Relaxed structures: amorphous Al72Sr17Si11 oxynitride with 5% N

A learned potential made each cell by melting and quenching, and DFT then relaxed it at 0 K.

A cell of the glass, with its volume free (Al29N3O56Si5Sr7), relaxed in r2SCAN+rVV10:
100
Lattice="10.8231 0 0 0 10.8231 0 0 0 10.8231" pbc="T T T"
O 0.605 3.201 0.033
Al 8.296 5.258 0.138
O 6.571 5.301 0.246
O 8.744 3.615 0.386
Al 8.744 10.82 0.501
Al 5.771 6.804 0.574
Sr 6.258 2.95 0.737
N 9.103 9.084 0.707
O 1.507 6.453 0.838
O 2.376 1.35 0.998
O 9.411 6.336 1.04
O 10.001 0.986 1.081
Al 10.067 2.735 1.109
O 3.221 3.767 1.112
O 4.062 6.588 1.075
Sr 0.957 10.203 1.622
Si 3.066 2.385 2.055
Al 3.797 5.187 2.132
N 6.583 7.393 2.111
Al 8.137 8.501 2.167
O 4.541 1.911 2.409
Si 1.411 6.62 2.44
O 4.214 9.925 2.359
Al 5.56 8.795 2.661
Al 9.453 6.167 2.789
O 1.381 8.165 2.835
O 7.08 9.812 2.835
O 10.008 2.972 2.88
O 5.306 4.857 2.863
O 7.023 2.609 3.165
O 0.246 5.689 3.152
O 2.165 2.791 3.291
O 8.157 5.099 3.291
O 2.582 5.762 3.305
Al 6.548 5.958 3.391
O 9.119 7.763 3.42
Al 5.487 2.241 3.837
Al 8.463 3.333 3.779
Al 0.596 2.401 3.871
O 0.508 0.633 3.99
Al 4.223 10.239 4.15
O 4.908 8.582 4.286
Al 7.149 10.628 4.416
O 5.535 0.562 4.5
O 8.543 0.743 4.491
Al 1.399 5.167 4.798
O 4.673 3.13 5.057
O 0.403 3.679 5.085
O 6.483 6.545 5.083
Sr 1.224 8.721 5.132
Al 10.054 0.398 5.164
O 8.564 3.44 5.523
O 3.205 10.051 5.563
O 0.667 6.5 5.692
Al 5.805 8.04 5.673
O 7.003 9.42 5.735
Sr 9.06 7.599 5.841
O 2.684 4.618 5.981
O 2.444 1.917 6.23
Si 3.462 3.188 6.156
O 10.18 9.831 6.22
Al 10.071 3.312 6.394
O 10.378 1.532 6.538
Sr 6.556 4.286 6.675
Si 3.516 9.502 7.098
O 8.415 5.804 7.21
N 4.953 8.59 7.273
O 4.351 3.15 7.528
O 2.21 8.555 7.476
Al 6.77 9.766 7.566
Al 9.956 0.216 7.725
Al 1.995 1.055 7.693
Sr 1.32 5.875 7.898
O 8.242 10.735 7.914
O 10.545 3.956 7.952
O 7.618 8.233 7.957
O 3.346 10.792 8.09
O 6.082 6.134 8.329
Si 7.632 6.659 8.291
O 5.903 0.345 8.384
O 0.755 10.653 8.394
Al 5.151 2.001 8.566
O 6.777 2.723 8.745
Al 4.843 7.33 8.702
O 1.698 2.279 8.906
Al 7.685 1.232 9.006
Al 1.342 9.061 8.969
O 9.555 1.533 9.105
Al 10.797 2.793 9.218
O 3.295 6.631 9.197
O 0.082 7.892 9.337
O 8.481 6.524 9.695
O 4.198 2.076 10.051
O 5.418 8.081 10.216
O 2.369 8.98 10.449
Al 2.477 2.587 10.476
Al 9.653 7.646 10.55
Sr 4.496 10.461 10.62
O 7.32 0.719 10.701
Al 2.814 7.248 10.771

A cell of the glass, with its volume free (Al31N3O57Si4Sr7), relaxed in r2SCAN+rVV10:
102
Lattice="10.8652 0 0 0 10.8652 0 0 0 10.8652" pbc="T T T"
Sr 4.582 5.287 0.305
Al 7.775 7.42 0.328
Al 10.175 1.844 0.449
O 8.629 4.242 0.363
O 0.609 3.264 0.721
O 0.023 9.083 0.869
O 5.521 2.561 1.147
Sr 0.732 6.852 1.117
O 6.251 7.129 1.152
O 2.588 8.652 1.215
O 9.074 6.718 1.282
O 0.364 0.695 1.361
Sr 4.861 0.249 1.754
Al 9.184 5.034 1.846
Sr 8.722 10.145 1.796
Al 1.146 9.954 2.03
O 9.386 2.214 2.064
Al 1.24 3.819 2.243
O 2.717 4.764 2.211
O 10.839 5.006 2.56
Al 5.295 3.1 2.738
O 2.584 10.825 2.724
O 5.297 4.863 2.84
Al 5.803 7.618 2.798
Al 10.655 1.333 3.013
O 4.065 7.214 2.99
O 6.203 9.329 3.071
O 7.353 0.795 3.223
Al 8.152 2.432 3.347
O 8.349 4.457 3.265
O 1.233 2.402 3.376
O 1.15 8.459 3.357
O 10.595 10.451 3.449
Al 3.704 5.502 3.522
O 4.072 2.243 3.575
Al 2.635 1.339 3.752
Al 2.748 7.997 3.906
O 6.576 3.062 3.995
Al 6.815 4.922 4.012
N 6.581 6.793 4.263
Al 6.678 10.498 4.328
O 9.543 1.834 4.411
O 9.497 7.631 4.393
Al 10.662 8.97 4.42
O 2.278 6.339 4.546
Sr 10.71 5.446 4.996
Al 7.903 7.777 5.103
O 3.398 8.912 5.178
O 4.268 5.089 5.26
O 5.447 0.18 5.42
O 7.961 9.673 5.359
O 2.766 0.854 5.483
Al 5.75 6.3 5.935
Si 9.809 2.215 5.962
Sr 5.309 2.693 6.007
O 6.776 4.817 5.984
Al 3.93 10.33 5.954
O 9.057 3.616 6.052
O 10.477 9.438 6.108
O 0.505 2.648 6.182
Al 2.952 5.982 6.174
Al 1.966 1.893 6.641
Si 9.089 10.113 6.592
O 7.17 7.268 6.697
N 9.378 0.909 6.982
Al 8.262 4.809 7.007
O 4.333 6.838 6.975
O 1.498 5.915 7.102
O 9.554 6.052 7.178
O 3.195 2.946 7.298
N 3.998 9.965 7.815
O 1.45 0.763 7.88
O 8.408 9.377 7.916
Al 0.162 6.326 8.169
Al 4.259 8.086 8.178
Al 7.536 7.866 8.309
Al 10.629 0.952 8.371
O 7.98 4.146 8.56
O 5.918 8.413 8.742
Al 2.799 0.116 8.798
Si 3.587 3.075 8.918
Al 5.462 10.122 9.039
O 6.776 0.323 9.094
O 4.989 3.81 9.122
O 0.326 7.654 9.273
O 10.196 10.408 9.268
O 3.593 1.524 9.454
O 10.668 2.27 9.504
O 10.654 5.102 9.475
O 2.43 3.974 9.629
O 7.996 6.669 9.564
Al 8.354 10.47 9.605
Al 8.853 5.082 9.721
O 3.492 7.591 9.72
Al 0.751 3.696 9.92
O 2.007 9.83 9.885
Al 0.295 9.193 10.012
Sr 6.95 2.56 10.106
Si 3.198 8.905 10.646
O 7.974 9.078 10.64
O 4.495 9.909 10.557
O 8.708 0.919 10.783

A cell of the glass, with its volume free (Al29N3O56Si5Sr7), relaxed in r2SCAN+rVV10:
100
Lattice="10.8782 0 0 0 10.8782 0 0 0 10.8782" pbc="T T T"
O 1.18 2.675 0.148
O 7.034 5.885 0.142
O 10.173 5.286 0.191
O 5.304 9.63 0.295
Al 3.552 9.735 0.497
O 0.404 8.063 0.601
O 2.09 5.289 0.737
O 3.15 8.047 0.703
Al 1.845 7.002 1.076
O 7.961 9.873 1.184
Al 3.736 4.465 1.265
Sr 5.491 7.306 1.264
O 5.603 3.641 1.445
Sr 9.367 1 1.606
Sr 5.012 1.212 1.654
Si 1.468 2.685 1.769
O 3.062 2.916 1.909
O 3.098 10.518 1.995
Al 10.662 8.063 2.262
O 0.9 1.322 2.427
O 0.517 3.792 2.484
O 4.168 5.647 2.479
O 0.976 6.797 2.682
Al 7.868 9.11 2.777
Al 6.639 3.762 2.855
O 0.283 9.6 2.908
Al 1.655 10.66 2.891
O 7.455 2.194 2.99
O 7.647 5.166 2.952
N 9.055 7.674 2.969
O 6.258 8.529 3.174
Al 0.823 5.249 3.505
Si 8.576 6.238 3.704
O 8.418 10.485 3.833
O 5.649 0.201 3.875
Al 7.219 0.861 4.109
Al 3.999 5.036 4.091
O 5.45 3.779 4.234
O 9.877 5.256 4.318
Al 5.417 9.419 4.43
N 2.217 4.659 4.487
O 1.771 0.216 4.62
Sr 0.916 2.479 4.797
O 3.758 9.379 4.95
O 7.814 6.663 5.09
Sr 10.252 9.526 5.28
O 4.228 6.048 5.494
O 9.417 2.365 5.574
Al 9.233 4.153 5.705
Si 2.69 10.286 5.709
O 7.077 1.536 5.778
Al 6.125 3.13 5.76
O 6.305 8.829 5.901
O 7.494 4.248 6.208
Al 2.539 5.197 6.249
Si 7.274 7.602 6.275
O 1.617 9.397 6.547
O 3.336 0.521 6.732
Si 8.501 1.562 6.734
O 2.093 3.321 6.748
O 1.576 6.608 6.677
O 4.85 2.945 6.868
O 10.486 4.315 6.852
O 8.631 8.161 6.995
Al 4.639 6.624 7.081
Al 3.362 2.189 7.222
N 9.248 0.151 7.252
O 6.431 6.546 7.285
Al 2.219 8.013 7.5
O 3.962 8.109 7.652
O 3.681 5.297 7.785
Al 0.705 3.412 7.873
Al 7.201 4.93 7.866
O 8.025 2.44 8.017
Al 8.557 9.536 8.123
Sr 10.579 6.469 8.242
O 0.689 1.719 8.44
Sr 4.893 10.213 8.418
O 8.557 5.413 8.771
Al 4.235 4.06 8.88
O 6.034 4.142 8.9
Al 10.325 0.438 8.951
O 3.286 2.488 8.98
O 1.465 8.078 9.043
O 1.052 4.58 9.059
O 9.953 9.385 9.14
O 7.132 9.582 9.079
Al 7.818 2.058 9.735
Al 1.968 1.322 9.812
O 9.235 1.142 10.117
Al 0.536 9.098 10.055
O 3.272 0.125 10.154
O 0.764 10.847 10.203
O 6.536 1.061 10.427
O 4.364 4.683 10.527
Al 8.558 5.147 10.518
O 7.837 3.503 10.734
Al 0.781 4.488 10.731
Al 6.902 10.216 10.705
Al 6.175 4.356 10.756

A cell of the glass, with its volume free (Al29N3O54Si4Sr7), relaxed in r2SCAN+rVV10:
97
Lattice="10.642 0 0 0 10.642 0 0 0 10.642" pbc="T T T"
O 8.897 3.946 0.045
Al 2.844 0.425 0.331
O 10.275 6.688 0.424
N 3.166 2.22 0.453
O 6.014 4.478 0.649
Al 8.879 5.533 0.637
Al 3.958 8.3 0.628
O 4.29 10.087 0.802
O 7.115 0.551 0.883
O 10.2 1.595 1.123
N 5.359 7.22 1.425
Sr 1.567 5.592 1.541
O 1.666 0.12 1.612
O 2.52 8.026 1.554
Al 5.605 0.205 1.73
Al 5.236 5.346 1.949
Si 3.718 2.722 1.981
Sr 7.481 3.021 1.987
O 3.724 4.361 2.108
O 8.176 5.628 2.177
Sr 9.184 10.242 2.248
O 5.053 1.806 2.347
Al 0.802 1.852 2.391
Al 1.748 9.262 2.553
O 0.277 3.601 2.707
O 6.149 9.684 2.897
O 0.216 8.556 3.019
O 2.526 2.318 3.077
Al 5.889 7.971 3.313
O 5.966 4.836 3.425
O 0.335 0.837 3.795
Si 8.266 5.937 3.765
O 8.175 1.815 3.875
O 10.039 6.03 3.888
O 2.38 9.691 4.197
Al 10.36 4.187 4.269
N 7.331 7.212 4.329
Al 0.192 7.511 4.389
O 4.613 8.009 4.506
O 8.72 10.063 4.46
O 8.427 4.489 4.556
Al 2.486 3.041 4.729
Sr 6.462 0.298 4.94
Al 9.514 1.047 4.855
Al 5.508 4.306 5.004
O 1.836 7.124 4.957
Al 1.428 0.224 5.143
O 1.378 4.394 5.1
Al 3.108 8.402 5.25
O 9.994 2.769 5.328
O 3.9 3.788 5.274
Al 8.094 2.91 5.441
O 6.313 2.817 5.545
O 2.223 1.643 5.761
O 9.979 7.87 5.9
Al 9.136 9.402 5.953
O 6.045 5.45 6.247
Al 1.886 5.8 6.165
Al 6.816 7.148 6.18
O 10.622 10.505 6.18
O 8.354 1.148 6.342
O 7.637 8.986 6.755
O 2.716 9.173 6.802
O 0.404 5.664 7.133
Sr 4.407 2.21 7.201
O 3.229 6.131 7.166
O 8.279 3.457 7.309
O 8.07 6.245 7.334
Al 9.749 6.769 7.277
O 5.544 7.918 7.258
Sr 0.463 3.271 7.384
Al 7.048 4.71 7.525
O 4.985 10.49 7.786
Al 8.321 1.77 7.976
Al 6.383 9.418 7.955
Al 4.366 6.934 8.14
Al 3.521 9.623 8.286
O 2.498 2.691 8.467
O 5.938 3.682 8.493
Sr 0.274 10.259 8.627
O 7.527 0.338 8.669
O 9.988 7.878 8.651
O 9.808 1.839 8.964
O 5.563 6.181 9.232
O 3.815 8.161 9.408
O 2.456 10.5 9.377
O 6.541 8.862 9.715
Al 5.186 4.539 9.789
Si 2.528 3.313 9.931
O 3.439 4.667 9.996
Si 9.414 7.722 10.141
Al 7.585 10.205 10.205
O 0.979 3.723 10.334
O 8.03 6.793 10.299
Al 6.323 7.232 10.43
Al 10.131 2.751 10.48
O 9.107 9.268 10.592

A cell of the glass, with its volume free (Al29N3O56Si5Sr7), relaxed in r2SCAN+rVV10:
100
Lattice="10.7916 0 0 0 10.7916 0 0 0 10.7916" pbc="T T T"
Al 9.55 0.194 0.214
O 3.28 3.001 0.264
N 4.432 8.662 0.345
O 7.732 4.444 0.424
Si 6.15 8.096 0.504
O 8.951 1.753 0.773
Al 6.033 4.977 0.764
O 0.512 3.954 0.885
O 3.103 0.316 1.001
Al 4.91 10.406 1.032
O 6.558 9.533 1.185
O 5.757 6.669 1.255
Al 1.552 10.383 1.311
O 9.306 9.788 1.469
Al 3.371 7.733 1.611
O 2.327 6.284 1.741
O 8.071 7.402 1.695
O 10.653 7.389 1.818
O 5.314 3.963 1.92
Si 9.36 8.311 2.087
O 2.128 8.977 2.18
O 0.618 0.645 2.334
Sr 2.45 3.696 2.37
Sr 9.328 3.817 2.53
O 5.287 0.379 2.568
Sr 7.669 0.152 2.905
Al 1.011 6.645 2.942
Al 7.691 7.182 3.43
O 3.904 7.751 3.358
Al 5.54 3.505 3.524
O 0.444 5.126 3.661
O 9.004 8.452 3.708
O 7.979 5.524 3.841
Si 4.525 0.791 3.893
Si 0.366 0.902 3.877
O 4.179 2.374 3.915
Al 2.547 8.797 3.963
O 6.968 2.595 4.064
O 3.203 10.673 4.107
O 9.58 1.226 4.197
O 1.158 2.277 4.317
Al 4.931 6.756 4.339
O 1.279 7.632 4.338
O 5.059 4.966 4.432
O 6.37 7.718 4.385
O 0.831 10.48 4.883
O 5.585 0.438 5.135
Al 10.742 5.015 5.332
O 9.354 3.77 5.365
Al 8.218 5.215 5.537
Al 6.54 1.853 5.603
Al 2.387 10.666 5.728
Al 9.411 2.059 5.784
O 2.954 9.012 5.826
Sr 10.288 8.526 6.028
Al 1.292 2.481 6.057
O 9.634 6.153 6.074
O 4.422 6.668 6.065
Al 5.162 4.91 6.245
O 1.192 4.221 6.331
O 5.491 3.003 6.35
O 7.977 1.4 6.52
Sr 5.866 9.019 6.494
O 6.863 5.268 6.639
N 2.646 1.41 6.742
O 10.736 1.748 6.838
Al 3.193 7.651 6.927
Al 4.023 2.548 7.145
O 3.706 4.351 7.251
N 8.126 9.228 7.328
O 1.806 6.732 7.368
Al 2.108 5.074 7.562
Al 7.905 0.152 7.851
O 0.86 9.981 7.856
O 6.137 0.479 8.105
O 4.18 8.327 8.17
Al 1.704 0.663 8.281
O 4.448 2.426 8.86
Sr 7.526 5.572 8.935
Al 8.388 8.808 9.084
O 2.022 4.508 9.243
O 3.115 10.749 9.19
Si 5.858 1.548 9.282
O 7.135 2.508 9.379
O 9.823 3.627 9.444
O 9.949 8.06 9.438
Al 0.546 9.147 9.382
O 1.52 1.867 9.533
O 8.621 10.62 9.528
Al 3.474 9.012 9.581
Al 3.784 4.011 9.761
O 7.062 7.886 9.908
O 5.218 4.957 9.95
O 1.924 8.276 9.994
Al 0.683 3.327 10.062
Al 3.256 1.367 10.385
Al 8.469 3.018 10.415
O 5.234 0.908 10.616
Sr 0.637 6.288 10.579
O 0.431 10.413 10.668

A cell of the glass, with its volume free (Al31N3O57Si4Sr7), relaxed in r2SCAN+rVV10:
102
Lattice="10.9428 0 0 0 10.9428 0 0 0 10.9428" pbc="T T T"
O 2.88 3.13 0.032
O 10.731 9.624 0.234
O 6.911 3.106 0.254
Sr 2.316 8.591 0.32
Sr 4.804 1.715 0.522
Sr 8.625 1.419 0.59
Al 1.957 4.416 0.888
O 5.429 5.192 1.069
Al 5.54 9.036 1.065
O 7.294 8.673 1.225
O 0.027 1.036 1.381
O 4.363 7.867 1.379
Al 6.802 4.343 1.574
Al 10.571 10.337 1.831
O 5.366 10.567 1.861
O 0.983 3.57 2.026
O 2.828 5.516 2.009
Al 4.521 6.258 2.017
O 8.344 4.985 2.171
Al 10.914 2.287 2.645
O 8.892 10.442 2.586
O 0.121 6.204 2.656
Al 7.899 8.96 2.893
O 2.882 10.479 2.93
Al 9.399 6.099 3.039
N 9.167 2.298 3.137
O 6.556 3.483 3.126
Al 1.717 6.331 3.159
O 2.336 7.929 3.217
O 0.431 9.632 3.203
Al 4.495 0.022 3.392
O 4.657 1.772 3.432
O 8.895 7.696 3.5
Sr 2.868 3.257 3.583
O 5.057 6.213 3.689
Si 1.962 9.428 3.715
Al 8.26 3.757 3.75
Al 8.729 0.743 3.969
O 0.792 1.824 4.136
O 6.768 9.11 4.22
Al 6.092 2.355 4.442
O 7 0.797 4.461
O 9.04 5.171 4.559
O 2.431 5.571 4.668
Al 4.055 6.17 5.049
Sr 10.4 8.641 5.342
N 4.544 10.608 5.316
O 7.498 3.192 5.373
O 1.987 9.444 5.363
Al 6.408 10.354 5.414
O 9.415 10.848 5.367
Si 0.965 2.283 5.683
O 2.588 2.229 5.757
O 0.665 3.873 5.805
Sr 6.703 7.19 5.786
O 0.084 6.445 6.004
O 3.991 7.572 6.018
O 5.179 2.389 6.108
Al 1.415 5.387 6.111
Al 3.877 1.185 6.214
Al 9.606 5.426 6.193
Al 3.594 9.244 6.225
O 4.746 5.153 6.357
O 0.195 1.474 6.841
Al 9.775 0.399 7
Al 8.011 2.898 6.998
O 6.969 9.931 7.017
O 8.596 6.59 7.07
O 9.41 3.942 7.196
Al 5.213 3.7 7.292
O 8.299 1.254 7.585
O 2.208 5.791 7.639
O 3.281 0.964 7.877
Al 4.049 6.025 7.928
O 5.637 7.007 8.048
N 4.152 9.421 8.032
O 6.763 3.485 8.133
O 10.363 10.241 8.238
Al 7.147 0.082 8.384
O 4.089 4.233 8.574
Al 10.379 3.859 8.716
O 1.073 3.251 8.82
Al 8.836 6.441 8.812
Si 4.123 10.895 8.849
O 10.488 5.65 8.859
Si 4.843 8.136 8.904
Al 1.173 6.387 9.021
O 5.597 0.673 9.055
O 0.858 8.042 9.314
Al 2.573 3.932 9.425
O 3.613 7.152 9.379
Sr 1.152 0.941 9.481
Al 10.398 9.053 9.535
O 8.91 8.044 9.592
O 9.202 3.039 9.716
Al 7.585 3.85 9.737
O 7.791 5.531 9.79
O 7.913 10.533 9.913
O 5.808 8.748 10.147
O 1.809 5.355 10.328
O 3.332 10.826 10.283
Al 7.618 8.896 10.419
